Relaxed structures from a DFT study of the perfect screw dislocation in AlP (F-43m)

They can include metastable forms and reference structures, such as a clean host or a free molecule. Learned potentials proposed many of the starting structures, and made any amorphous part.

A clean dipole's atoms and cell (144 Al and 144 P atoms), relaxed in r2SCAN:
288
Lattice="20.4547 -18.9378 1.9368 19.9023 18.9378 -1.9369 0 0 7.7474" pbc="T T T"
P 11.928 9.061 -0.917
Al 27.617 9.895 -0.75
Al 14.167 9.823 -0.667
P 16.421 5.877 -0.593
Al 25.377 6.738 -0.631
P 25.378 9.108 -0.597
P 14.164 12.188 -0.606
P 23.142 5.941 -0.52
Al 18.655 6.682 -0.515
P 18.654 9.052 -0.52
Al 20.885 9.86 -0.495
P 20.874 12.229 -0.392
Al 16.392 12.979 -0.424
Al 23.104 13.038 -0.425
P 16.348 15.341 -0.197
P 23.056 15.404 -0.213
Al 18.564 16.159 -0.132
P 1.916 -0.391 0.163
Al 4.132 0.43 0.219
P 35.558 -0.465 0.328
Al 37.78 0.361 0.251
Al 12.096 -2.776 0.39
P 8.629 -0.37 0.395
P 4.096 2.792 0.43
P 30.137 -3.491 0.583
Al 6.324 3.586 0.593
Al 33.247 3.502 0.653
P 6.324 5.953 0.651
Al 30.131 -5.867 0.809
Al 30.994 0.352 0.769
P 33.236 5.878 0.783
P 31.005 2.724 0.86
Al 8.565 6.715 0.88
Al 10.801 9.87 0.977
Al 9.952 -5.867 1.129
P 10.827 2.724 1.078
Al 28.744 6.715 1.057
P 28.742 9.089 1.146
Al 10.815 0.353 1.168
P 13.057 5.878 1.155
P 7.713 -6.666 1.317
Al 13.069 3.502 1.285
Al 26.502 3.586 1.344
P 26.503 5.953 1.287
Al 15.295 6.664 1.32
P 15.293 9.034 1.289
P 9.957 -3.49 1.355
P 19.783 5.908 1.432
Al 22.015 6.717 1.42
P 22.014 9.086 1.431
Al 17.527 9.83 1.414
Al 24.248 9.889 1.365
Al 32.276 -2.775 1.548
P 28.808 -0.371 1.541
P 17.564 2.728 1.486
P 24.274 2.792 1.507
Al 19.793 3.539 1.529
P 17.518 12.197 1.507
P 24.24 12.26 1.48
P 15.379 -0.465 1.61
Al 19.744 13.007 1.564
Al 5.373 -2.708 1.671
Al 17.601 0.361 1.687
Al 24.311 0.43 1.718
P 22.094 -0.391 1.775
P 19.697 15.372 1.773
Al 21.916 16.191 1.768
P 19.973 -3.566 2.101
Al 15.49 -2.805 2.111
Al 22.193 -2.747 2.107
P 5.261 -0.366 2.134
P 38.92 -0.424 2.146
Al 0.784 0.396 2.129
Al 20.069 -15.399 2.346
Al 20.02 -5.93 2.31
P 13.273 -3.599 2.331
P 26.7 -3.506 2.275
Al 34.401 0.318 2.33
Al 7.474 0.442 2.335
P 17.84 -16.211 2.388
P 20.06 -13.03 2.442
P 22.29 -9.852 2.444
P 17.794 -6.741 2.367
P 24.517 -6.678 2.395
Al 28.913 -2.668 2.351
Al 22.291 -12.221 2.454
Al 17.804 -9.108 2.461
Al 24.524 -9.049 2.51
Al 26.752 -5.879 2.508
P 32.181 -0.52 2.539
P 34.374 2.696 2.541
P 7.455 2.801 2.545
Al 15.571 -12.273 2.555
P 15.57 -9.904 2.585
Al 13.311 -5.957 2.558
P 29.018 -9.848 2.729
P 31.259 -6.692 2.809
Al 32.111 6.686 2.76
Al 11.077 -9.067 2.898
Al 9.688 3.535 2.946
Al 29.867 3.535 2.866
P 9.693 5.909 2.862
P 29.872 5.909 2.949
P 11.08 -6.692 3.002
P 11.928 9.061 2.957
Al 11.932 6.686 3.051
Al 27.617 9.895 3.124
Al 25.376 6.738 3.243
Al 14.167 9.822 3.207
Al 33.489 -5.958 3.253
Al 6.574 -5.878 3.303
P 12.001 -0.52 3.271
P 14.196 2.696 3.271
P 27.634 2.801 3.266
P 16.421 5.877 3.281
P 25.378 9.108 3.277
P 14.164 12.188 3.268
Al 16.429 3.506 3.391
Al 23.148 3.573 3.439
P 23.142 5.941 3.353
Al 18.655 6.682 3.359
P 18.653 9.052 3.354
Al 20.885 9.86 3.378
Al 16.392 12.979 3.45
Al 23.104 13.038 3.449
P 33.451 -3.599 3.481
P 6.522 -3.505 3.536
Al 8.735 -2.668 3.461
Al 14.221 0.318 3.481
Al 27.652 0.442 3.476
P 20.922 2.761 3.484
P 20.874 12.229 3.482
Al 35.669 -2.805 3.7
P 18.741 -0.424 3.665
P 25.439 -0.366 3.677
Al 20.963 0.396 3.682
P 16.348 15.341 3.677
P 23.056 15.405 3.661
Al 18.564 16.159 3.741
Al 18.84 -2.779 4.007
P 1.916 -0.391 4.036
P 16.624 -3.597 4.071
P 23.332 -3.533 4.087
Al 25.552 -2.708 4.14
Al 4.132 0.43 4.093
Al 37.78 0.361 4.125
P 35.558 -0.465 4.202
P 21.198 -16.177 4.264
Al 23.424 -15.365 4.309
P 21.151 -6.709 4.266
Al 16.668 -5.959 4.298
Al 23.38 -5.9 4.299
Al 12.097 -2.774 4.263
P 8.629 -0.371 4.27
P 4.095 2.792 4.304
Al 16.705 -15.432 4.357
P 23.418 -12.997 4.395
Al 18.931 -12.256 4.389
P 18.93 -9.886 4.394
Al 21.161 -9.078 4.37
P 16.697 -13.061 4.467
Al 25.653 -12.2 4.505
P 25.654 -9.83 4.471
Al 14.444 -9.115 4.541
P 14.44 -6.75 4.48
P 27.892 -6.666 4.494
P 30.136 -3.49 4.456
Al 33.247 3.502 4.526
Al 6.323 3.586 4.467
P 6.325 5.953 4.525
Al 27.893 -9.043 4.625
Al 30.994 0.352 4.642
Al 30.131 -5.867 4.683
P 31.005 2.724 4.733
P 33.235 5.879 4.656
P 12.204 -9.877 4.791
Al 8.565 6.715 4.754
Al 28.744 6.715 4.931
Al 10.801 9.871 4.85
Al 9.953 -5.867 5.003
Al 10.815 0.352 5.043
P 10.826 2.723 4.951
P 13.057 5.878 5.029
P 28.742 9.09 5.019
P 7.714 -6.666 5.191
P 9.959 -3.491 5.23
Al 13.068 3.502 5.158
Al 26.502 3.586 5.218
P 26.503 5.953 5.16
Al 15.295 6.665 5.194
P 15.293 9.034 5.163
Al 24.248 9.889 5.238
P 19.783 5.908 5.306
Al 22.015 6.717 5.294
P 22.014 9.086 5.305
Al 17.527 9.83 5.288
Al 32.274 -2.775 5.422
P 28.808 -0.37 5.416
P 17.564 2.727 5.36
P 24.274 2.792 5.381
Al 19.793 3.539 5.403
P 17.518 12.197 5.381
P 24.241 12.26 5.353
Al 19.744 13.007 5.438
Al 5.373 -2.708 5.545
P 15.379 -0.465 5.483
P 22.094 -0.391 5.649
Al 17.602 0.36 5.56
Al 24.311 0.43 5.592
P 19.697 15.372 5.647
Al 21.916 16.191 5.642
P 19.973 -3.566 5.975
Al 15.49 -2.805 5.985
Al 22.193 -2.747 5.98
P 5.26 -0.366 6.008
P 38.92 -0.424 6.02
Al 0.784 0.396 6.003
P 26.701 -3.505 6.149
Al 20.069 -15.398 6.219
P 17.795 -6.741 6.241
Al 20.02 -5.93 6.184
P 13.273 -3.599 6.204
Al 28.915 -2.668 6.226
Al 34.401 0.319 6.204
Al 7.473 0.442 6.208
P 17.84 -16.21 6.262
P 20.06 -13.03 6.316
Al 22.291 -12.221 6.328
P 22.29 -9.852 6.317
Al 17.804 -9.108 6.334
P 24.517 -6.678 6.268
Al 15.571 -12.274 6.428
Al 24.525 -9.049 6.383
Al 13.311 -5.957 6.432
Al 26.753 -5.878 6.382
P 32.18 -0.52 6.413
P 34.374 2.697 6.414
P 7.455 2.801 6.419
P 15.57 -9.904 6.459
P 29.018 -9.848 6.602
Al 32.111 6.686 6.634
P 31.259 -6.692 6.682
Al 29.867 3.535 6.739
P 9.694 5.909 6.736
Al 11.078 -9.067 6.772
Al 9.688 3.535 6.819
P 29.872 5.909 6.823
P 11.08 -6.692 6.876
Al 11.932 6.686 6.925
Al 33.49 -5.957 7.127
P 12.003 -0.52 7.146
P 14.195 2.696 7.144
P 27.634 2.802 7.14
Al 6.574 -5.878 7.177
Al 8.736 -2.667 7.332
Al 16.428 3.506 7.265
Al 23.148 3.573 7.313
P 33.451 -3.599 7.355
P 6.523 -3.505 7.41
Al 14.223 0.318 7.354
Al 27.652 0.443 7.351
P 20.922 2.761 7.358
P 18.741 -0.424 7.538
Al 35.669 -2.805 7.574
P 25.439 -0.366 7.551
Al 20.962 0.396 7.555
P 16.624 -3.597 7.944
Al 18.84 -2.779 7.88
P 23.332 -3.533 7.96
Al 25.551 -2.708 8.014
P 21.198 -16.177 8.138
P 21.151 -6.709 8.14
Al 16.705 -15.432 8.231
Al 23.425 -15.364 8.183
Al 21.161 -9.078 8.243
Al 16.668 -5.958 8.172
Al 23.38 -5.9 8.173
P 16.697 -13.06 8.341
P 23.419 -12.997 8.268
Al 18.931 -12.255 8.263
P 18.93 -9.886 8.268
P 25.654 -9.829 8.345
Al 25.653 -12.2 8.378
Al 14.444 -9.115 8.415
P 14.44 -6.75 8.354
P 27.892 -6.666 8.368
Al 27.894 -9.043 8.498
P 12.204 -9.877 8.665

A clean dipole's atoms and cell (144 Al and 144 P atoms), relaxed in r2SCAN:
288
Lattice="20.5182 -18.9699 1.9368 19.9274 18.9699 -1.9366 0 0 7.7474" pbc="T T T"
Al 29.055 9.874 -0.944
P 13.355 9.016 -0.725
P 26.805 9.134 -0.734
P 24.574 5.965 -0.551
Al 13.35 6.648 -0.648
Al 15.588 9.822 -0.581
Al 22.316 9.902 -0.557
Al 24.543 13.086 -0.584
P 17.858 5.909 -0.492
Al 20.09 6.721 -0.475
P 20.081 9.092 -0.518
P 15.587 12.193 -0.549
P 22.308 12.275 -0.495
Al 17.816 13.006 -0.462
Al 17.889 3.542 -0.347
P 17.795 15.374 -0.316
Al 20.016 16.198 -0.291
Al 39.317 0.387 0.023
P 19.935 18.561 -0.024
Al 5.575 0.461 0.092
Al 28.972 0.538 0.17
P 24.817 -3.525 0.383
Al 13.637 -2.853 0.377
P 5.492 2.816 0.38
Al 34.715 3.481 0.415
Al 27.049 -2.707 0.478
P 32.481 2.638 0.574
Al 7.721 3.581 0.629
P 11.447 -3.745 0.681
P 7.721 5.957 0.724
P 29.35 -6.696 0.812
Al 11.402 -6.073 0.755
Al 30.194 6.704 0.862
P 30.195 9.079 0.95
Al 9.966 6.691 1.042
P 9.97 9.069 0.953
P 9.132 -6.723 1.087
Al 31.58 -5.928 1.153
P 31.551 -3.523 1.245
Al 27.944 3.67 1.238
P 27.934 6.019 1.166
Al 12.219 9.819 1.168
Al 25.685 9.924 1.237
P 12.276 2.688 1.299
P 14.488 5.876 1.328
P 25.687 12.301 1.312
Al 6.812 -2.673 1.445
Al 16.723 6.68 1.426
Al 23.451 6.752 1.392
P 16.716 9.051 1.372
P 23.447 9.125 1.366
Al 18.949 9.861 1.421
Al 14.454 12.982 1.373
P 4.588 -3.51 1.523
Al 33.805 -2.816 1.526
P 10.351 -0.57 1.514
P 25.731 2.805 1.521
Al 14.505 3.504 1.474
P 21.218 5.941 1.469
P 18.94 12.232 1.47
Al 21.171 13.045 1.464
P 19.016 2.751 1.623
Al 21.241 3.572 1.609
P 21.14 15.413 1.621
P 33.659 -0.457 1.837
Al 25.709 0.429 1.839
P 23.511 -0.38 1.92
Al 2.209 0.424 1.938
Al 12.493 0.358 1.853
Al 19.104 0.389 1.907
Al 35.917 0.355 1.939
P 16.89 -0.437 1.957
P 6.701 -0.332 2.002
P 19.313 -16.219 2.22
Al 21.538 -15.396 2.233
P 21.434 -3.558 2.218
Al 16.962 -2.802 2.206
P 14.739 -3.616 2.335
Al 23.659 -2.734 2.261
P 35.86 2.711 2.31
Al 4.375 3.598 2.328
P 21.512 -13.027 2.371
Al 17.012 -12.298 2.412
Al 23.745 -12.22 2.445
Al 19.242 -9.112 2.418
P 19.234 -6.741 2.368
Al 21.466 -5.926 2.374
P 14.775 -13.112 2.507
P 17.008 -9.925 2.466
P 23.743 -9.846 2.473
P 25.981 -6.662 2.527
Al 14.75 -5.985 2.465
P 28.247 -3.488 2.531
Al 10.239 -2.814 2.525
Al 25.978 -9.037 2.604
P 8.862 2.904 2.633
Al 31.339 3.502 2.626
Al 12.516 -9.145 2.67
P 12.519 -6.779 2.693
Al 28.227 -5.878 2.7
P 31.339 5.882 2.736
Al 8.767 0.563 2.857
Al 28.989 0.561 2.917
Al 29.06 9.892 2.931
P 11.116 5.887 3.039
P 32.741 -6.783 3.082
Al 8.004 -5.88 3.075
P 29.084 2.901 3.143
Al 11.117 3.506 3.149
Al 26.811 6.765 3.146
P 26.813 9.137 3.148
P 8.024 -3.49 3.244
Al 30.462 -2.813 3.25
Al 13.353 6.671 3.227
P 13.343 9.048 3.151
P 24.577 5.971 3.323
Al 15.583 9.834 3.292
Al 22.313 9.895 3.317
P 15.576 12.207 3.324
Al 24.541 13.077 3.285
P 34.961 -3.617 3.44
Al 24.598 3.601 3.447
P 17.852 5.897 3.383
Al 20.085 6.713 3.398
P 20.079 9.085 3.356
P 22.307 12.267 3.377
Al 17.809 13.014 3.413
Al 3.436 -2.732 3.513
P 15.639 2.707 3.465
Al 17.873 3.526 3.528
Al 37.184 -2.803 3.569
P 22.373 2.789 3.561
P 17.779 15.384 3.561
Al 20.004 16.204 3.587
P 37.113 -0.437 3.817
P 26.923 -0.333 3.773
Al 15.695 0.352 3.836
Al 22.432 0.425 3.837
P 13.436 -0.459 3.938
P 3.288 -0.379 3.855
P 20.231 -0.408 3.863
Al 5.487 0.429 3.936
Al 32.716 0.358 3.923
Al 39.326 0.388 3.867
P 19.911 18.567 3.858
Al 20.312 -2.771 4.129
P 22.667 -16.183 4.15
Al 18.168 -15.442 4.184
P 18.091 -3.595 4.154
Al 13.582 -2.817 4.25
P 18.146 -13.07 4.329
Al 20.38 -12.254 4.314
P 22.603 -6.697 4.333
Al 18.112 -5.963 4.3
P 24.81 -3.51 4.253
Al 27.035 -2.674 4.33
P 30.574 -0.57 4.26
P 5.508 2.805 4.255
Al 34.728 3.504 4.304
P 24.87 -13.003 4.389
P 20.374 -9.882 4.356
Al 15.886 -9.145 4.419
Al 22.609 -9.07 4.394
P 15.884 -6.775 4.387
Al 24.838 -5.884 4.424
Al 13.653 -12.317 4.485
P 11.328 -3.523 4.531
P 32.499 2.688 4.478
Al 7.721 3.67 4.538
Al 27.104 -12.212 4.565
P 13.653 -9.95 4.562
P 27.103 -9.844 4.563
Al 11.357 -5.928 4.623
P 7.711 6.019 4.61
P 29.354 -6.723 4.686
Al 30.188 6.691 4.731
Al 29.349 -9.096 4.78
P 9.972 9.08 4.83
P 30.191 9.07 4.817
Al 9.971 6.704 4.916
P 9.127 -6.696 4.964
Al 31.624 -6.073 5.019
P 27.943 5.958 5.049
P 31.67 -3.745 5.093
Al 27.944 3.582 5.146
Al 12.218 9.825 5.072
Al 25.677 9.924 5.11
P 12.259 2.638 5.201
P 14.48 5.858 5.198
P 16.714 9.047 5.24
P 23.443 9.119 5.24
P 25.673 12.294 5.19
Al 6.826 -2.708 5.297
P 21.215 5.941 5.342
Al 16.717 6.673 5.298
Al 23.447 6.747 5.267
Al 18.949 9.86 5.292
P 18.943 12.233 5.338
Al 14.453 12.977 5.263
Al 21.176 13.048 5.334
P 4.593 -3.525 5.391
Al 33.859 -2.854 5.398
P 25.715 2.817 5.395
Al 14.492 3.481 5.357
P 19.017 2.75 5.492
Al 21.242 3.573 5.479
P 21.15 15.419 5.487
Al 8.749 0.537 5.604
P 33.915 -0.491 5.735
Al 25.798 0.461 5.682
P 6.601 -0.384 5.834
P 16.887 -0.445 5.769
P 23.576 -0.365 5.791
Al 2.201 0.423 5.835
Al 19.094 0.386 5.752
Al 36.074 0.364 5.818
Al 12.402 0.326 5.94
P 19.311 -16.22 6.088
Al 21.536 -15.4 6.102
P 21.446 -3.55 6.099
Al 16.951 -2.807 6.064
Al 23.671 -2.722 6.141
P 21.512 -13.031 6.242
P 19.239 -6.735 6.247
P 14.73 -3.628 6.173
P 35.89 2.714 6.182
Al 4.371 3.598 6.187
Al 17.018 -12.288 6.289
Al 23.744 -12.221 6.319
P 17.012 -9.916 6.346
P 23.738 -9.85 6.345
Al 19.246 -9.106 6.294
Al 14.747 -5.995 6.323
Al 21.472 -5.921 6.251
P 14.784 -13.094 6.392
P 25.969 -6.682 6.395
P 28.208 -3.523 6.375
Al 12.511 -9.151 6.513
Al 25.976 -9.055 6.473
P 12.51 -6.782 6.505
P 8.852 2.786 6.467
Al 31.306 3.506 6.521
Al 28.21 -5.899 6.561
Al 10.241 -2.909 6.611
P 30.571 -0.573 6.573
P 31.325 5.885 6.614
Al 30.464 -2.909 6.911
P 10.348 -0.572 6.949
P 11.103 5.88 6.909
P 32.735 -6.777 7.017
Al 7.987 -5.897 6.961
Al 11.082 3.502 7.001
Al 26.803 6.769 6.999
P 7.985 -3.522 7.148
P 29.075 2.789 7.055
P 34.953 -3.626 7.35
P 15.666 2.717 7.341
Al 24.593 3.595 7.336
Al 3.448 -2.724 7.382
P 22.365 2.786 7.435
Al 37.175 -2.806 7.459
Al 32.624 0.325 7.582
P 3.353 -0.366 7.731
P 20.205 -0.404 7.728
P 26.824 -0.383 7.688
Al 15.851 0.366 7.705
Al 22.423 0.422 7.687
P 13.692 -0.49 7.787
P 37.11 -0.444 7.754
P 22.662 -16.182 8.025
P 18.074 -3.588 8.025
Al 20.299 -2.767 7.998
Al 18.184 -15.43 8.059
P 18.155 -13.063 8.203
Al 20.386 -12.252 8.187
P 20.377 -9.882 8.23
P 22.604 -6.702 8.208
Al 18.103 -5.958 8.173
P 24.872 -13.001 8.263
Al 15.876 -9.138 8.294
Al 22.611 -9.072 8.269
P 15.87 -6.766 8.262
Al 24.838 -5.894 8.298
Al 13.641 -12.304 8.361
P 13.635 -9.926 8.436
P 27.106 -9.826 8.446
Al 27.101 -12.194 8.462
Al 29.356 -9.079 8.657

A clean dipole's atoms and cell (144 Al and 144 P atoms), relaxed in r2SCAN:
288
Lattice="20.4554 -18.9343 2.4975 19.9053 18.9343 -1.8251 0 0 7.7474" pbc="T T T"
P 13.331 9.011 -0.557
Al 29.014 9.861 -0.572
Al 13.33 6.64 -0.478
P 26.777 9.072 -0.462
Al 15.564 9.809 -0.382
P 17.822 5.885 -0.276
Al 20.053 6.698 -0.252
P 20.049 9.066 -0.297
Al 22.284 9.867 -0.324
P 15.56 12.178 -0.337
P 22.274 12.237 -0.269
Al 24.51 13.033 -0.333
Al 17.786 12.989 -0.248
Al 17.84 3.52 -0.098
P 17.753 15.357 -0.107
Al 19.979 16.165 -0.105
P 19.912 18.532 0.089
P 5.504 2.796 0.24
Al 15.715 0.354 0.361
Al 7.717 3.605 0.458
P 13.501 -0.444 0.581
P 7.71 5.965 0.637
P 18.036 -3.58 0.708
Al 20.256 -2.76 0.659
P 36.997 -0.431 0.731
Al 39.226 0.379 0.683
Al 13.553 -2.796 0.858
Al 26.966 -2.673 0.903
Al 32.469 0.307 0.898
Al 34.661 3.503 0.978
P 9.963 9.059 1.009
P 30.243 -0.526 1.087
P 32.429 2.688 1.073
Al 9.94 6.688 1.101
Al 11.328 -5.904 1.204
P 9.093 -6.696 1.337
P 11.318 -3.526 1.272
Al 27.923 3.519 1.345
Al 30.153 6.678 1.256
P 30.136 9.056 1.337
Al 12.203 9.805 1.344
P 29.303 -6.695 1.403
P 27.916 5.894 1.392
Al 6.814 -2.723 1.523
P 12.249 2.632 1.467
P 14.457 5.843 1.506
Al 25.652 9.869 1.5
P 4.58 -3.528 1.616
Al 16.689 6.658 1.635
Al 23.417 6.718 1.619
P 16.69 9.029 1.572
P 23.412 9.087 1.602
Al 18.921 9.84 1.637
P 25.64 12.245 1.579
Al 14.436 12.961 1.593
P 6.753 -0.347 1.718
Al 8.969 0.491 1.656
P 25.686 2.787 1.714
Al 14.465 3.469 1.706
P 21.182 5.923 1.695
P 18.913 12.21 1.683
Al 21.144 13.015 1.684
Al 21.197 3.559 1.845
P 21.114 15.385 1.808
Al 31.53 -5.97 1.907
Al 2.236 0.407 1.872
P 18.976 2.738 1.874
Al 25.721 0.433 1.978
P 31.508 -3.609 2.103
P 23.511 -0.375 2.184
Al 19.053 0.385 2.226
Al 4.377 3.588 2.188
Al 33.727 -2.82 2.341
P 16.845 -0.441 2.324
P 8.876 2.8 2.401
Al 12.33 0.39 2.505
P 21.39 -3.544 2.634
Al 16.908 -2.795 2.627
P 19.258 -16.189 2.694
Al 21.485 -15.379 2.692
Al 23.607 -2.712 2.671
Al 35.853 0.351 2.706
P 21.454 -13.01 2.823
P 19.188 -6.72 2.813
Al 21.419 -5.909 2.823
P 14.681 -3.59 2.79
P 33.626 -0.471 2.778
P 14.732 -13.056 2.922
Al 16.967 -12.259 2.851
Al 23.681 -12.198 2.901
P 16.957 -9.889 2.902
P 23.681 -9.828 2.937
Al 19.192 -9.088 2.865
Al 14.696 -5.952 2.901
P 35.799 2.721 2.883
P 25.927 -6.656 3.015
P 28.196 -3.502 3.022
Al 12.466 -9.086 3.051
Al 25.914 -9.028 3.097
P 12.454 -6.71 3.11
Al 31.301 3.492 3.051
P 11.085 5.878 3.118
Al 29.062 0.336 3.173
P 29.059 2.709 3.224
Al 11.056 3.511 3.223
P 31.277 5.872 3.161
Al 7.97 -5.89 3.305
Al 28.169 -5.872 3.265
Al 10.193 -2.704 3.262
P 13.331 9.011 3.316
Al 29.014 9.861 3.302
P 7.955 -3.509 3.418
P 10.182 -0.322 3.444
Al 13.33 6.64 3.396
Al 26.788 6.697 3.362
P 26.777 9.072 3.412
P 24.545 5.936 3.548
Al 15.564 9.809 3.492
Al 22.284 9.867 3.55
P 15.56 12.178 3.537
Al 24.51 13.033 3.541
Al 3.44 -2.746 3.584
P 17.822 5.885 3.598
Al 20.053 6.698 3.622
P 20.049 9.066 3.576
P 22.274 12.237 3.605
Al 17.786 12.989 3.626
Al 5.604 0.445 3.718
P 15.62 2.689 3.708
Al 24.554 3.572 3.656
P 3.379 -0.377 3.77
P 22.326 2.777 3.798
Al 17.84 3.52 3.775
P 17.753 15.357 3.767
Al 19.979 16.165 3.769
P 32.663 -6.763 3.871
P 26.873 -0.385 3.924
Al 30.327 -2.794 4.031
P 19.912 18.532 3.963
Al 22.385 0.422 4.096
P 5.504 2.796 4.113
P 20.178 -0.406 4.191
Al 15.715 0.354 4.235
P 34.859 -3.608 4.266
Al 37.078 -2.794 4.346
Al 7.717 3.605 4.332
Al 20.256 -2.76 4.532
P 13.501 -0.444 4.454
P 7.71 5.965 4.511
P 22.613 -16.164 4.611
P 18.036 -3.58 4.581
P 36.997 -0.431 4.605
Al 39.226 0.379 4.557
Al 18.125 -15.408 4.655
Al 18.059 -5.943 4.74
P 24.753 -3.507 4.68
Al 13.553 -2.796 4.731
P 18.097 -13.038 4.773
P 24.805 -12.981 4.844
Al 20.328 -12.232 4.765
P 20.321 -9.863 4.804
Al 15.831 -9.106 4.849
P 15.824 -6.738 4.831
P 22.553 -6.683 4.787
Al 26.966 -2.673 4.777
Al 32.469 0.307 4.772
Al 13.605 -12.262 4.885
Al 22.552 -9.053 4.856
Al 24.788 -5.877 4.904
P 32.429 2.688 4.947
Al 34.661 3.503 4.852
P 9.963 9.059 4.883
Al 27.031 -12.185 5.046
P 13.591 -9.886 4.963
P 30.243 -0.526 4.96
Al 9.94 6.689 4.974
P 27.042 -9.818 5.069
Al 11.328 -5.904 5.077
P 11.318 -3.526 5.146
Al 30.153 6.678 5.129
P 9.093 -6.696 5.211
Al 27.923 3.519 5.219
P 30.136 9.056 5.211
Al 12.203 9.805 5.218
P 29.303 -6.695 5.276
P 12.249 2.632 5.341
P 27.916 5.894 5.266
Al 29.282 -9.066 5.381
Al 6.814 -2.723 5.397
P 14.457 5.843 5.38
P 16.69 9.029 5.446
Al 25.652 9.869 5.374
P 4.58 -3.528 5.489
Al 8.969 0.491 5.53
Al 16.689 6.658 5.509
Al 23.417 6.718 5.493
P 23.412 9.087 5.476
Al 18.921 9.84 5.51
P 25.64 12.245 5.452
Al 14.436 12.961 5.467
P 6.753 -0.347 5.592
P 25.686 2.787 5.587
Al 14.465 3.469 5.58
P 21.182 5.923 5.568
P 18.913 12.21 5.557
Al 21.144 13.015 5.557
Al 2.236 0.407 5.746
P 18.976 2.738 5.748
Al 21.197 3.559 5.719
P 21.114 15.385 5.682
Al 31.53 -5.97 5.781
Al 25.721 0.433 5.852
P 31.508 -3.609 5.977
P 23.511 -0.375 6.057
Al 19.053 0.385 6.1
Al 4.377 3.588 6.062
Al 33.727 -2.82 6.215
P 16.845 -0.441 6.198
P 8.876 2.8 6.275
Al 12.33 0.39 6.379
P 21.39 -3.544 6.507
Al 16.908 -2.795 6.5
Al 23.607 -2.712 6.545
P 19.258 -16.189 6.568
Al 21.485 -15.379 6.566
Al 35.853 0.351 6.58
P 21.454 -13.01 6.696
Al 16.967 -12.259 6.725
Al 19.192 -9.088 6.738
P 19.188 -6.72 6.687
Al 21.419 -5.909 6.697
P 14.681 -3.59 6.664
P 33.626 -0.471 6.651
P 14.732 -13.056 6.796
Al 23.681 -12.198 6.775
P 16.957 -9.889 6.776
P 23.681 -9.828 6.81
Al 14.696 -5.952 6.774
P 35.799 2.721 6.757
Al 12.466 -9.086 6.925
P 25.927 -6.656 6.889
P 28.196 -3.502 6.896
Al 31.301 3.492 6.925
Al 25.914 -9.028 6.971
P 12.454 -6.71 6.983
Al 29.062 0.336 7.047
P 11.085 5.878 6.991
P 31.277 5.872 7.035
Al 28.169 -5.872 7.138
Al 10.193 -2.704 7.136
P 29.059 2.709 7.098
Al 11.056 3.511 7.097
Al 7.97 -5.89 7.179
Al 26.788 6.697 7.236
P 7.955 -3.509 7.292
P 10.182 -0.322 7.317
P 24.545 5.936 7.422
Al 3.44 -2.746 7.458
Al 24.554 3.572 7.529
P 3.379 -0.377 7.643
Al 5.604 0.445 7.591
P 15.62 2.689 7.582
P 32.663 -6.763 7.744
P 22.326 2.777 7.672
P 26.873 -0.385 7.797
Al 30.327 -2.794 7.905
Al 22.385 0.422 7.969
P 34.859 -3.608 8.14
P 20.178 -0.406 8.065
Al 37.078 -2.794 8.219
P 22.613 -16.164 8.485
Al 18.125 -15.408 8.528
P 18.097 -13.038 8.646
Al 20.328 -12.232 8.639
Al 18.058 -5.943 8.614
P 24.753 -3.507 8.554
P 24.805 -12.981 8.718
P 20.321 -9.863 8.678
Al 15.831 -9.106 8.723
Al 22.552 -9.053 8.73
P 15.824 -6.738 8.704
P 22.553 -6.683 8.661
Al 13.605 -12.262 8.758
P 13.591 -9.886 8.837
Al 24.788 -5.877 8.778
Al 27.031 -12.185 8.92
P 27.042 -9.818 8.943
Al 29.282 -9.066 9.255
